Relaxed point defects in Sc7Ir8K15O30 (Cm)

Each is one defect in a periodic cell, named by the atoms that it adds and removes. Nearby atoms may have rearranged, and its site needn't be the most stable one. Unless it was free, the lattice is the bulk crystal's, which may come from another functional.

One interstitial K atom (Ir24K46O90Sc21, charge +1), loosely relaxed in r2SCAN:
181
Lattice="0 -9.6895 0 11.9687 -4.8447 0.0016 -4.3729 0 20.7879" pbc="T T T"
Sc 0.114 -9.701 0.007
Sc 0.128 -6.464 0.01
Sc 0.128 -3.239 0.006
O 5.157 -11.309 0.487
O 5.149 -8.077 0.492
O 5.162 -4.845 0.474
O 1.255 -8.084 0.824
O 1.272 -4.852 0.829
O 1.263 -1.615 0.825
K 9.143 -12.933 1.212
K 9.143 -6.473 1.206
K 9.15 -9.673 1.253
Ir 6.142 -6.463 1.348
Ir 6.146 -3.234 1.348
Ir 6.138 -9.692 1.354
O 11.122 -11.307 1.916
O 11.131 -8.075 1.92
O 11.12 -4.851 1.912
O 7.166 -11.309 2.226
O 7.167 -8.077 2.217
O 7.168 -4.85 2.22
K 3.431 -8.08 2.491
K 3.44 -4.852 2.486
K 3.435 -1.628 2.48
Sc 0.318 -8.076 2.755
Sc 0.328 -4.842 2.756
Sc 0.322 -1.615 2.753
O 5.364 -9.701 3.281
O 5.366 -6.472 3.277
O 5.361 -3.24 3.277
O 1.454 -9.689 3.582
O 1.454 -6.459 3.581
O 1.461 -3.226 3.585
K 9.327 -11.307 3.943
K 9.336 -8.069 3.946
K 9.329 -4.848 3.933
Ir 6.335 -11.318 4.165
Ir 6.346 -8.087 4.153
Ir 6.339 -4.857 4.158
O -0.668 -8.073 4.652
O -0.662 -4.836 4.653
O -0.659 -1.61 4.657
O 7.361 -6.47 5.028
O 7.341 -12.932 5.055
O 7.349 -9.707 5.051
K 3.617 -9.732 5.216
K 3.618 -6.463 5.246
K 3.62 -3.25 5.26
Sc 0.492 -9.682 5.496
Sc 0.487 -6.451 5.495
Sc 0.5 -3.216 5.5
O 5.529 -11.323 6.088
O 5.558 -8.093 6.064
O 5.545 -4.87 6.082
O 1.622 -8.066 6.322
O 1.626 -4.835 6.335
O 1.635 -1.601 6.341
K 9.483 -12.915 6.688
K 9.489 -9.676 6.695
K 9.502 -6.446 6.695
Ir 6.498 -9.713 6.985
Ir 6.524 -6.482 6.965
Ir 6.491 -3.251 6.99
O -0.497 -9.672 7.399
O -0.515 -6.447 7.384
O -0.497 -3.205 7.397
K 3.781 -8.221 7.838
O 7.487 -11.326 7.888
O 7.514 -8.105 7.877
O 7.509 -4.859 7.871
K 3.794 -11.352 8.043
K 3.792 -4.853 8.022
Sc 0.648 -8.06 8.229
Sc 0.646 -4.822 8.229
Sc 0.667 -1.591 8.249
O 5.661 -9.715 8.916
O 5.712 -6.497 8.858
O 5.662 -3.261 8.921
O 1.812 -9.654 9.047
O 1.757 -6.431 9
O 1.778 -3.208 9.056
K 9.654 -11.304 9.451
K 9.671 -8.055 9.461
K 9.661 -4.82 9.458
Ir 6.643 -11.337 9.809
Ir 6.665 -8.108 9.795
Ir 6.653 -4.876 9.79
O -0.325 -8.042 10.114
O -0.359 -4.834 10.1
O -0.357 -1.555 10.106
K 3.816 -6.939 10.308
O 7.747 -12.952 10.59
O 7.767 -9.721 10.576
O 7.765 -6.488 10.576
K 3.795 -9.846 10.823
K 3.786 -3.307 10.817
Ir 0.75 -9.655 10.911
Ir 0.752 -6.427 10.898
Ir 0.698 -3.189 10.899
O 5.699 -11.357 11.749
O 5.671 -8.13 11.74
O 5.685 -4.907 11.71
O 1.697 -4.766 11.74
O 1.734 -11.289 11.785
O 1.803 -8.041 11.784
K -1.998 -8.057 12.17
K -1.99 -4.841 12.167
K -2.002 -1.59 12.174
Sc 6.84 -12.985 12.524
Sc 6.885 -9.754 12.506
Sc 6.847 -6.51 12.51
K 3.596 -5.953 12.707
O -0.066 -9.641 12.833
O -0.034 -6.439 12.835
O -0.091 -3.213 12.841
O 8.043 -11.353 13.315
O 8.026 -8.105 13.317
O 8.002 -4.889 13.328
K 3.938 -11.431 13.66
Ir 0.958 -8.057 13.709
Ir 0.94 -4.81 13.697
Ir 0.898 -1.582 13.702
K 4.006 -8.399 13.782
O 5.958 -12.934 14.509
O 6.001 -9.762 14.484
O 5.893 -6.515 14.477
O 1.907 -3.164 14.535
O 1.943 -9.699 14.575
O 1.979 -6.449 14.578
K -1.732 -9.679 14.933
K -1.707 -6.449 14.931
K -1.723 -3.222 14.938
K 3.833 -4.634 14.975
Sc 7.173 -11.344 15.279
Sc 7.171 -8.119 15.274
Sc 7.134 -4.881 15.288
O 0.214 -8.053 15.668
O 0.242 -4.828 15.671
O 0.196 -1.607 15.685
O 8.321 -12.963 16.088
O 8.352 -9.709 16.076
O 8.304 -6.485 16.072
Ir 1.203 -9.677 16.528
K 4.259 -9.747 16.498
Ir 1.243 -6.453 16.525
Ir 1.245 -3.206 16.517
K 4.313 -6.676 16.697
K 4.31 -12.749 17.083
O 6.291 -8.134 17.244
O 6.229 -4.878 17.232
O 6.309 -11.286 17.264
O 2.317 -4.838 17.349
O 2.251 -11.264 17.368
O 2.259 -8.088 17.374
K -1.415 -8.07 17.728
K -1.407 -4.841 17.728
K -1.427 -1.612 17.735
Sc 7.48 -12.935 18.049
Sc 7.485 -9.706 18.038
Sc 7.466 -6.486 18.041
O 0.506 -9.686 18.495
O 0.531 -6.449 18.479
O 0.541 -3.228 18.474
O -3.362 -9.707 18.842
O -3.335 -3.231 18.849
O -3.335 -6.486 18.857
Ir 1.526 -11.297 19.333
Ir 1.516 -8.073 19.337
K 4.549 -8.117 19.299
K 4.558 -4.909 19.335
Ir 1.544 -4.841 19.326
K 4.571 -11.223 19.44
O 6.523 -12.928 19.963
O 6.558 -9.688 19.986
O 6.535 -6.484 19.968
O 2.553 -9.681 20.196
O 2.567 -6.467 20.188
O 2.582 -3.223 20.183
K -1.163 -9.69 20.516
K -1.148 -6.462 20.509
K -1.147 -3.232 20.504

One interstitial Ir atom (Ir25K45O90Sc21, charge +3), loosely relaxed in r2SCAN:
181
Lattice="0 -9.6895 0 11.9687 -4.8447 0.0016 -4.3729 0 20.7879" pbc="T T T"
Sc 0.048 -9.69 0.003
Sc 0.044 -6.459 0.008
Sc 0.048 -3.229 0.004
O 5.088 -11.305 0.52
O 5.092 -8.073 0.521
O 5.093 -4.846 0.521
O 1.182 -8.071 0.837
O 1.182 -4.849 0.837
O 1.194 -1.615 0.822
K 9.068 -12.916 1.138
K 9.067 -9.694 1.137
K 9.074 -6.461 1.139
Ir 6.071 -9.691 1.378
Ir 6.076 -6.46 1.38
Ir 6.071 -3.23 1.378
O 11.045 -11.305 1.926
O 11.059 -8.074 1.919
O 11.059 -4.847 1.918
O 7.088 -11.305 2.264
O 7.094 -8.08 2.259
O 7.095 -4.841 2.258
K 3.354 -8.07 2.491
K 3.354 -4.854 2.491
K 3.361 -1.616 2.502
Sc 0.249 -8.075 2.744
Sc 0.249 -4.847 2.744
Sc 0.274 -1.615 2.735
O 5.289 -9.685 3.31
O 5.3 -6.461 3.315
O 5.289 -3.238 3.31
O 1.408 -9.674 3.587
O 1.372 -6.46 3.601
O 1.408 -3.248 3.587
K 9.269 -11.306 3.919
K 9.287 -8.094 3.877
K 9.287 -4.826 3.879
Ir 6.25 -11.306 4.169
Ir 6.27 -8.081 4.166
Ir 6.271 -4.842 4.165
O -0.647 -1.616 4.629
O -0.721 -8.082 4.694
O -0.721 -4.839 4.694
O 7.258 -12.907 5.077
O 7.256 -9.705 5.078
O 7.282 -6.462 5.062
K 3.492 -6.459 5.244
K 3.533 -9.676 5.265
K 3.532 -3.244 5.263
Sc 0.483 -9.68 5.494
Sc 0.427 -6.461 5.501
Sc 0.484 -3.242 5.492
O 5.41 -11.308 6.087
O 5.472 -8.041 6.097
O 5.474 -4.88 6.096
O 1.611 -8.062 6.348
O 1.611 -4.859 6.348
K 9.669 -6.472 6.447
O 1.616 -1.616 6.357
K 9.49 -12.931 6.709
K 9.487 -9.687 6.707
Ir 6.415 -6.462 6.929
Ir 6.413 -12.876 6.959
Ir 6.411 -9.733 6.96
O -0.472 -9.672 7.436
O -0.472 -3.25 7.436
O -0.504 -6.461 7.469
O 7.443 -11.304 7.825
O 7.435 -8.202 7.792
O 7.44 -4.727 7.775
K 3.744 -11.302 8.1
K 3.734 -8.1 8.072
K 3.734 -4.816 8.07
Sc 0.713 -8.065 8.253
Sc 0.712 -4.855 8.254
Sc 0.669 -1.616 8.263
Ir 8.04 -6.439 8.778
O 5.683 -9.67 8.983
O 5.527 -6.459 8.972
O 5.681 -3.244 8.982
O 1.826 -9.694 9.091
O 1.855 -6.459 9.084
O 1.826 -3.225 9.091
K 9.734 -11.305 9.51
K -1.983 -9.484 9.604
K -1.995 -3.43 9.588
Ir 6.685 -11.303 9.806
Ir 6.64 -8.126 9.859
Ir 6.622 -4.782 9.874
O -0.176 -8.013 10.208
O -0.181 -4.899 10.206
O -0.242 -1.614 10.187
O 7.777 -12.917 10.568
O 7.783 -9.689 10.562
O 7.809 -6.462 10.776
K 3.814 -9.718 10.889
K 3.822 -6.458 10.913
K 3.81 -3.192 10.89
Ir 0.836 -9.682 10.987
Ir 0.886 -6.456 10.999
Ir 0.835 -3.232 10.987
O 5.816 -11.301 11.734
O 5.794 -8.111 11.69
O 5.783 -4.802 11.7
O 1.841 -11.302 11.845
O 1.884 -8.094 11.866
O 1.884 -4.819 11.867
K -1.865 -1.613 12.228
K -1.859 -8.061 12.27
K -1.859 -4.851 12.266
Sc 6.973 -12.886 12.61
Sc 6.973 -9.716 12.607
Sc 6.959 -6.46 12.701
O 0.044 -9.683 12.914
O 0.068 -6.456 12.909
O 0.045 -3.23 12.914
O 8.144 -11.302 13.323
O 8.103 -8.067 13.341
O 8.101 -4.848 13.338
K 4.012 -11.302 13.675
K 4.008 -8.087 13.673
K 4.006 -4.83 13.678
Ir 1.04 -8.075 13.787
Ir 1.04 -4.839 13.788
Ir 1.032 -1.612 13.783
O 6.032 -12.909 14.445
O 6.033 -9.695 14.443
O 5.999 -6.459 14.467
O 2.059 -9.69 14.647
O 2.063 -6.457 14.649
O 2.058 -3.223 14.648
K -1.648 -9.695 14.983
K -1.64 -6.457 14.998
K -1.648 -3.22 14.983
Sc 7.208 -11.302 15.34
Sc 7.209 -8.089 15.351
Sc 7.209 -4.826 15.351
O 0.265 -8.073 15.723
O 0.265 -4.842 15.724
O 0.267 -1.613 15.722
O 8.35 -12.917 16.097
O 8.349 -9.689 16.097
O 8.338 -6.458 16.095
K 4.25 -9.69 16.436
K 4.25 -3.228 16.437
K 4.245 -6.458 16.451
Ir 1.257 -9.688 16.585
Ir 1.256 -6.458 16.586
Ir 1.257 -3.228 16.586
O 6.263 -11.303 17.196
O 6.257 -8.079 17.203
O 6.258 -4.838 17.202
O 2.287 -11.303 17.441
O 2.285 -8.074 17.442
O 2.286 -4.842 17.442
K -1.428 -8.077 17.754
K -1.429 -4.841 17.754
K -1.432 -1.615 17.753
Sc 7.433 -12.916 18.069
Sc 7.433 -9.69 18.069
Sc 7.43 -6.459 18.063
O 0.497 -9.69 18.52
O 0.495 -6.459 18.521
O 0.497 -3.228 18.521
O -3.401 -9.688 18.859
O -3.4 -6.459 18.864
O -3.401 -3.23 18.859
K 4.479 -11.305 19.18
K 4.478 -8.075 19.184
K 4.479 -4.842 19.185
Ir 1.485 -11.304 19.374
Ir 1.485 -8.074 19.375
Ir 1.485 -4.844 19.375
O 6.475 -12.918 19.951
O 6.474 -9.689 19.951
O 6.475 -6.459 19.951
O 2.51 -9.69 20.24
O 2.51 -6.459 20.24
O 2.51 -3.228 20.24
K -1.217 -9.689 20.523
K -1.218 -6.459 20.52
K -1.217 -3.231 20.524

One interstitial Ir atom (Ir25K45O90Sc21, charge +1), loosely relaxed in r2SCAN:
181
Lattice="0 -9.6895 0 11.9687 -4.8447 0.0016 -4.3729 0 20.7879" pbc="T T T"
Sc 0.058 -9.7 0.042
Sc 0.055 -6.459 0.033
Sc 0.056 -3.248 0.032
O 5.168 -4.853 0.409
O 5.073 -11.317 0.532
O 5.074 -8.079 0.532
O 1.243 -4.854 0.842
O 1.217 -8.089 0.858
O 1.217 -1.618 0.858
K 9.072 -9.703 1.101
Ir 6.06 -9.698 1.392
Ir 6.095 -6.477 1.375
Ir 6.095 -3.229 1.375
K 9.133 -6.697 1.548
K 9.132 -12.71 1.574
O 11.125 -11.269 1.986
O 11.126 -8.129 1.987
O 11.057 -4.857 1.96
O 7.15 -4.854 2.22
O 7.086 -11.298 2.253
O 7.086 -8.098 2.253
K 3.429 -4.853 2.51
K 3.403 -8.085 2.553
K 3.402 -1.623 2.553
Sc 0.312 -8.08 2.796
Sc 0.328 -4.854 2.793
Sc 0.31 -1.628 2.796
O 5.32 -9.698 3.34
O 5.342 -6.461 3.323
O 5.343 -3.246 3.323
O 1.434 -9.699 3.613
O 1.464 -6.481 3.622
O 1.465 -3.229 3.623
K 9.333 -4.859 4.042
K 9.335 -11.247 4.079
K 9.334 -8.147 4.072
Ir 6.317 -11.312 4.2
Ir 6.317 -8.084 4.2
Ir 6.342 -4.853 4.187
O -0.665 -8.077 4.704
O -0.634 -4.854 4.727
O -0.664 -1.634 4.706
O 7.357 -12.922 5.064
O 7.338 -9.698 5.074
O 7.356 -6.475 5.065
K 3.616 -9.699 5.328
K 3.629 -6.465 5.316
K 3.629 -3.242 5.316
Sc 0.506 -9.699 5.546
Sc 0.52 -6.469 5.547
Sc 0.521 -3.24 5.547
O 5.55 -11.316 6.128
O 5.55 -8.081 6.128
O 5.56 -4.854 6.112
O 1.654 -8.09 6.371
O 1.666 -4.855 6.376
O 1.655 -1.619 6.371
K 9.521 -12.929 6.76
K 9.525 -9.697 6.791
K 9.522 -6.47 6.761
Ir 6.523 -9.699 7.012
Ir 6.528 -6.468 7.009
Ir 6.528 -3.24 7.008
O -0.461 -9.699 7.445
O -0.455 -6.47 7.45
O -0.454 -3.239 7.45
O 7.545 -11.315 7.882
O 7.545 -8.083 7.882
O 7.545 -4.854 7.886
K 3.832 -11.32 8.075
K 3.833 -8.078 8.074
K 3.84 -4.854 8.071
Sc 0.71 -8.083 8.284
Sc 0.718 -4.855 8.285
Sc 0.711 -1.625 8.283
O 5.718 -9.699 8.939
O 5.715 -6.469 8.939
O 5.715 -3.239 8.939
O 1.841 -9.699 9.08
O 1.85 -6.471 9.084
O 1.85 -3.239 9.083
K 9.727 -11.316 9.493
K 9.728 -8.082 9.492
K 9.726 -4.854 9.484
Ir 6.714 -11.314 9.804
Ir 6.714 -8.084 9.804
Ir 6.71 -4.855 9.807
O -0.287 -8.084 10.152
O -0.282 -4.854 10.151
O -0.287 -1.623 10.151
O 7.842 -12.931 10.56
O 7.835 -9.699 10.57
O 7.843 -6.467 10.559
K 3.849 -9.699 10.76
K 3.846 -6.45 10.818
K 3.846 -3.263 10.818
Ir 0.791 -9.698 10.948
Ir 0.795 -6.47 10.948
Ir 0.795 -3.237 10.948
O 5.757 -11.307 11.71
O 5.758 -8.093 11.709
O 5.752 -4.855 11.733
O 1.808 -11.31 11.825
O 1.808 -8.087 11.825
O 1.813 -4.854 11.827
K -1.941 -8.088 12.19
K -1.935 -4.853 12.185
K -1.941 -1.618 12.188
Sc 6.915 -12.922 12.478
Sc 6.93 -9.7 12.499
Sc 6.916 -6.478 12.476
O -0.024 -9.697 12.873
O -0.026 -6.473 12.866
O -0.026 -3.233 12.866
O 8.082 -11.306 13.318
O 8.083 -8.092 13.318
O 8.076 -4.855 13.34
K 3.944 -11.246 13.467
K 3.944 -8.15 13.465
Ir 0.958 -8.084 13.745
Ir 0.954 -4.853 13.735
K 3.971 -4.852 13.695
Ir 0.958 -1.621 13.745
O 6.005 -12.919 14.383
O 6.005 -6.479 14.381
O 5.951 -9.699 14.451
O 1.988 -9.698 14.63
O 1.959 -6.469 14.6
O 1.958 -3.235 14.6
K -1.725 -6.475 14.934
K -1.725 -3.23 14.934
K -1.735 -9.696 14.96
Sc 7.125 -4.855 15.207
Sc 7.169 -11.309 15.26
Sc 7.169 -8.088 15.259
O 0.184 -8.077 15.702
O 0.184 -4.853 15.685
O 0.184 -1.629 15.702
K 4.146 -12.429 16.037
K 4.146 -6.971 16.034
O 8.231 -12.965 16.124
O 8.323 -9.698 16.074
O 8.231 -6.433 16.125
Ir 1.185 -6.477 16.537
Ir 1.184 -3.228 16.537
Ir 1.169 -9.697 16.563
K 4.218 -9.699 16.563
O 6.238 -11.281 17.198
O 6.238 -8.118 17.198
O 2.177 -4.853 17.319
O 5.982 -4.858 17.262
O 2.187 -11.299 17.42
O 2.187 -8.097 17.419
K -1.519 -8.079 17.75
K -1.491 -4.854 17.74
Ir 4.075 -4.857 17.757
K -1.52 -1.626 17.751
Sc 7.39 -9.698 18.041
Sc 7.314 -12.893 18.081
Sc 7.313 -6.504 18.08
O 0.416 -9.697 18.51
O 0.513 -6.414 18.524
O 0.513 -3.292 18.524
O -3.52 -9.701 18.833
O -3.432 -6.49 18.855
O -3.432 -3.22 18.856
K 4.448 -11.443 19.163
K 4.447 -7.952 19.162
Ir 1.633 -4.853 19.331
Ir 1.433 -11.309 19.37
Ir 1.434 -8.086 19.369
O 6.483 -9.697 19.973
O 6.488 -12.89 20.058
O 6.486 -6.507 20.058
O 2.45 -9.698 20.215
O 2.51 -6.531 20.247
O 2.509 -3.174 20.246
K 4.497 -4.845 20.44
K -1.235 -9.697 20.543
K -1.228 -6.479 20.537
K -1.227 -3.227 20.537

O in place of one K atom (Ir24K44O91Sc21, charge -1), loosely relaxed in r2SCAN:
180
Lattice="0 -9.6895 0 11.9687 -4.8447 0.0016 -4.3729 0 20.7879" pbc="T T T"
Sc 0.09 -9.69 0.01
Sc 0.052 -6.465 0.019
Sc 0.051 -3.224 0.019
O 5.078 -11.29 0.525
O 5.078 -8.087 0.525
O 5.068 -4.844 0.505
O 1.247 -8.052 0.807
O 1.207 -4.845 0.82
O 1.247 -1.638 0.807
K 9.088 -9.69 1.255
Ir 6.076 -9.688 1.39
Ir 6.071 -6.451 1.376
Ir 6.071 -3.236 1.378
K 9.129 -13.041 1.468
K 9.128 -6.336 1.466
O 11.107 -11.31 1.938
O 11.106 -8.069 1.937
O 11.225 -4.845 1.901
O 7.089 -4.844 2.083
O 7.089 -11.312 2.274
O 7.089 -8.065 2.274
K 3.421 -8.034 2.539
K 3.397 -4.844 2.516
K 3.421 -1.652 2.54
Sc 0.314 -8.089 2.766
Sc 0.288 -4.844 2.771
Sc 0.314 -1.603 2.765
O 5.281 -9.69 3.308
O 5.481 -6.32 3.395
O 5.479 -3.37 3.396
O 1.497 -9.69 3.585
O 1.48 -6.434 3.585
O 1.481 -3.256 3.585
K 9.313 -11.498 3.956
K 9.312 -7.882 3.954
O 8.638 -4.844 4.036
Ir 6.273 -11.299 4.223
Ir 6.273 -8.082 4.223
Ir 6.701 -4.845 4.18
O -0.541 -8.051 4.677
O -0.668 -4.844 4.675
O -0.542 -1.638 4.675
O 7.249 -9.69 5.082
O 7.312 -12.76 5.174
O 7.312 -6.619 5.174
K 3.588 -9.689 5.323
K 3.615 -6.456 5.316
K 3.615 -3.232 5.315
Sc 0.503 -9.69 5.482
Sc 0.517 -6.459 5.502
Sc 0.517 -3.229 5.501
O 5.667 -4.844 5.982
O 5.486 -11.292 6.158
O 5.486 -8.085 6.158
O 1.674 -8.063 6.375
O 1.671 -4.844 6.37
O 1.674 -1.627 6.376
K 9.508 -13.066 6.478
K 9.508 -6.313 6.477
K 9.48 -9.688 6.649
Ir 6.482 -12.9 7.034
Ir 6.469 -9.688 7.045
Ir 6.483 -6.477 7.034
O -0.453 -9.689 7.412
O -0.486 -6.464 7.405
O -0.485 -3.226 7.404
O 7.475 -11.305 7.917
O 7.474 -8.072 7.918
O 7.493 -4.844 7.898
K 3.792 -11.304 8.121
K 3.793 -8.074 8.121
K 3.828 -4.843 8.059
Sc 0.683 -8.074 8.242
Sc 0.682 -1.617 8.243
Sc 0.681 -4.845 8.25
O 5.671 -9.689 8.985
O 5.67 -6.449 8.987
O 5.67 -3.239 8.987
O 1.812 -9.69 9.084
O 1.813 -6.453 9.077
O 1.812 -3.237 9.077
K 9.694 -11.324 9.41
K 9.694 -8.056 9.409
K 9.699 -4.845 9.417
Ir 6.674 -11.305 9.845
Ir 6.674 -8.073 9.845
Ir 6.685 -4.844 9.839
O -0.301 -8.076 10.134
O -0.308 -4.845 10.131
O -0.301 -1.614 10.135
O 7.818 -12.916 10.588
O 7.812 -9.689 10.585
O 7.817 -6.462 10.588
Ir 0.776 -9.69 10.946
K 3.818 -9.689 10.868
Ir 0.775 -6.459 10.943
K 3.818 -6.455 10.859
Ir 0.775 -3.231 10.944
K 3.817 -3.233 10.859
O 1.805 -11.307 11.818
O 5.735 -11.305 11.772
O 1.804 -8.073 11.818
O 5.734 -8.073 11.773
O 1.803 -4.845 11.818
O 5.74 -4.844 11.763
K -1.933 -8.075 12.176
K -1.936 -4.844 12.168
K -1.933 -1.616 12.175
Sc 6.918 -12.918 12.521
Sc 6.916 -9.689 12.523
Sc 6.916 -6.459 12.521
O -0.016 -9.69 12.885
O -0.016 -6.46 12.882
O -0.016 -3.23 12.883
O 8.082 -11.303 13.332
O 8.082 -8.074 13.332
O 8.082 -4.845 13.334
K 3.982 -11.304 13.678
Ir 0.984 -8.074 13.749
K 3.981 -8.074 13.677
Ir 0.983 -4.845 13.749
K 3.982 -4.844 13.669
Ir 0.984 -1.615 13.749
O 5.991 -12.92 14.458
O 5.989 -9.689 14.46
O 5.989 -6.458 14.458
O 2.015 -9.689 14.616
O 2.015 -6.459 14.616
O 2.015 -3.231 14.616
K -1.695 -6.458 14.947
K -1.696 -3.23 14.948
K -1.696 -9.69 14.95
Sc 7.168 -11.303 15.282
Sc 7.167 -8.074 15.282
Sc 7.167 -4.845 15.282
O 0.23 -8.075 15.703
O 0.23 -4.844 15.702
O 0.231 -1.614 15.703
O 8.317 -12.918 16.093
O 8.316 -9.689 16.094
O 8.317 -6.46 16.093
K 4.236 -9.69 16.47
K 4.235 -6.457 16.459
K 4.236 -3.231 16.459
Ir 1.23 -9.689 16.563
Ir 1.229 -6.459 16.562
Ir 1.229 -3.229 16.562
O 6.225 -11.307 17.212
O 6.223 -8.071 17.212
O 6.224 -4.845 17.216
O 2.263 -11.305 17.425
O 2.263 -8.073 17.425
O 2.266 -4.844 17.422
K -1.459 -8.074 17.739
K -1.462 -4.844 17.739
K -1.459 -1.615 17.74
Sc 7.405 -12.92 18.046
Sc 7.4 -9.688 18.048
Sc 7.405 -6.46 18.046
O 0.474 -9.689 18.504
O 0.475 -6.461 18.503
O 0.475 -3.227 18.504
O -3.397 -9.69 18.829
O -3.415 -6.457 18.845
O -3.414 -3.232 18.845
K 4.479 -11.329 19.281
K 4.478 -8.048 19.281
K 4.48 -4.844 19.294
Ir 1.466 -11.299 19.371
Ir 1.466 -8.079 19.371
Ir 1.467 -4.844 19.363
O 6.483 -12.928 19.98
O 6.467 -9.689 19.97
O 6.482 -6.45 19.98
O 2.506 -9.689 20.231
O 2.477 -6.466 20.238
O 2.477 -3.223 20.239
K -1.209 -9.69 20.53
K -1.223 -6.461 20.516
K -1.222 -3.227 20.518

O in place of one K atom (Ir24K44O91Sc21, charge -2, atomic moments summing to 0.8 μB), loosely relaxed in r2SCAN:
180
Lattice="0 -9.6895 0 11.9687 -4.8447 0.0016 -4.3729 0 20.7879" pbc="T T T"
Sc 0.102 -9.689 0.006
Sc 0.051 -6.467 0.023
Sc 0.05 -3.222 0.023
O 5.087 -11.285 0.504
O 5.087 -8.092 0.504
O 5.068 -4.844 0.505
O 1.252 -8.047 0.792
O 1.201 -4.845 0.81
O 1.252 -1.643 0.792
K 9.085 -9.692 1.269
Ir 6.077 -9.688 1.389
Ir 6.054 -6.459 1.393
Ir 6.054 -3.23 1.392
K 9.104 -13.086 1.52
K 9.104 -6.296 1.522
O 11.102 -11.313 1.932
O 11.101 -8.067 1.932
O 11.262 -4.845 1.871
O 7.01 -4.844 2.225
O 7.084 -11.311 2.268
O 7.084 -8.066 2.268
K 3.406 -8.059 2.523
K 3.4 -4.844 2.525
K 3.406 -1.627 2.525
Sc 0.311 -8.088 2.773
Sc 0.284 -4.844 2.774
Sc 0.31 -1.603 2.772
O 5.292 -9.689 3.3
O 5.312 -6.446 3.335
O 5.313 -3.243 3.335
O 1.492 -9.69 3.591
O 1.475 -6.43 3.582
O 1.475 -3.259 3.582
K 9.295 -11.548 3.971
K 9.294 -7.835 3.972
O 9.215 -4.847 3.981
Ir 6.266 -11.3 4.209
Ir 6.266 -8.078 4.209
Ir 6.343 -4.845 4.206
O -0.496 -8.033 4.69
O -0.66 -4.845 4.681
O -0.496 -1.656 4.689
O 7.227 -12.877 5.119
O 7.286 -9.689 5.085
O 7.226 -6.502 5.119
K 3.604 -9.689 5.311
K 3.622 -6.455 5.314
K 3.622 -3.236 5.314
Sc 0.505 -9.69 5.486
Sc 0.534 -6.455 5.506
Sc 0.534 -3.231 5.507
O 5.517 -4.845 6.136
O 5.495 -11.293 6.154
O 5.495 -8.087 6.154
K 9.479 -13.079 6.423
O 1.685 -8.068 6.395
K 9.477 -6.289 6.416
O 1.674 -4.844 6.39
O 1.684 -1.621 6.394
K 9.491 -9.686 6.651
Ir 6.487 -9.69 7.034
Ir 6.468 -6.465 7.037
Ir 6.469 -3.225 7.037
O -0.454 -9.688 7.424
O -0.476 -6.464 7.419
O -0.476 -3.223 7.418
O 7.502 -11.308 7.905
O 7.501 -8.072 7.906
O 7.486 -4.845 7.908
K 3.806 -11.306 8.111
K 3.807 -8.073 8.113
K 3.815 -4.845 8.101
Sc 0.685 -8.074 8.24
Sc 0.682 -1.614 8.241
Sc 0.685 -4.845 8.253
O 5.685 -9.69 8.981
O 5.678 -6.458 9.005
O 5.679 -3.232 9.005
O 1.815 -9.69 9.098
O 1.812 -6.455 9.097
O 1.811 -3.233 9.097
K 9.707 -11.329 9.403
K 9.706 -8.052 9.403
K 9.703 -4.846 9.398
Ir 6.693 -11.304 9.836
Ir 6.693 -8.076 9.836
Ir 6.689 -4.845 9.843
O -0.293 -8.078 10.147
O -0.303 -4.845 10.145
O -0.294 -1.612 10.147
O 7.832 -12.917 10.588
O 7.839 -9.69 10.579
O 7.832 -6.463 10.588
K 3.824 -9.69 10.851
K 3.818 -6.459 10.857
K 3.818 -3.232 10.857
Ir 0.781 -9.689 10.958
Ir 0.776 -6.459 10.957
Ir 0.776 -3.23 10.958
O 1.811 -11.307 11.83
O 5.735 -11.305 11.764
O 1.811 -8.072 11.83
O 5.735 -8.076 11.764
O 1.806 -4.845 11.83
O 5.733 -4.845 11.771
K -1.934 -8.075 12.176
K -1.936 -4.844 12.173
K -1.935 -1.614 12.177
Sc 6.917 -12.92 12.507
Sc 6.919 -9.69 12.505
Sc 6.916 -6.461 12.507
O -0.019 -9.689 12.896
O -0.021 -6.46 12.896
O -0.021 -3.228 12.896
O 8.084 -11.304 13.325
O 8.083 -8.075 13.325
O 8.083 -4.846 13.326
K 3.982 -11.304 13.668
K 3.981 -8.074 13.665
K 3.979 -4.844 13.669
Ir 0.984 -8.074 13.756
Ir 0.981 -4.844 13.756
Ir 0.984 -1.614 13.756
O 5.987 -9.69 14.448
O 5.988 -12.92 14.452
O 5.986 -6.46 14.451
O 2.018 -9.689 14.619
O 2.015 -6.458 14.621
O 2.015 -3.23 14.621
K -1.699 -9.689 14.954
K -1.699 -6.457 14.952
K -1.699 -3.228 14.954
Sc 7.166 -11.304 15.274
Sc 7.165 -8.074 15.273
Sc 7.166 -4.846 15.273
O 0.228 -8.074 15.709
O 0.225 -4.844 15.71
O 0.228 -1.613 15.709
O 8.319 -12.919 16.078
O 8.318 -9.689 16.083
O 8.319 -6.461 16.079
K 4.24 -9.688 16.462
K 4.238 -6.456 16.455
K 4.238 -3.233 16.458
Ir 1.233 -9.688 16.568
Ir 1.229 -6.459 16.569
Ir 1.229 -3.228 16.569
O 6.225 -11.307 17.202
O 6.223 -8.072 17.201
O 6.225 -4.845 17.205
O 2.275 -11.306 17.414
O 2.275 -8.071 17.414
O 2.269 -4.844 17.419
K -1.453 -8.072 17.743
K -1.458 -4.842 17.747
K -1.453 -1.616 17.745
Sc 7.409 -12.921 18.042
Sc 7.402 -9.688 18.047
Sc 7.409 -6.46 18.042
O 0.481 -9.688 18.504
O 0.472 -6.46 18.507
O 0.472 -3.227 18.507
O -3.387 -9.69 18.806
O -3.41 -6.457 18.83
O -3.409 -3.231 18.831
K 4.483 -11.333 19.287
K 4.483 -8.043 19.288
K 4.485 -4.844 19.305
Ir 1.479 -11.303 19.365
Ir 1.479 -8.073 19.364
Ir 1.471 -4.844 19.368
O 6.489 -12.928 19.966
O 6.468 -9.689 19.959
O 6.488 -6.451 19.966
O 2.514 -9.688 20.221
O 2.492 -6.455 20.238
O 2.491 -3.232 20.238
K -1.201 -9.689 20.527
K -1.213 -6.457 20.527
K -1.213 -3.23 20.53
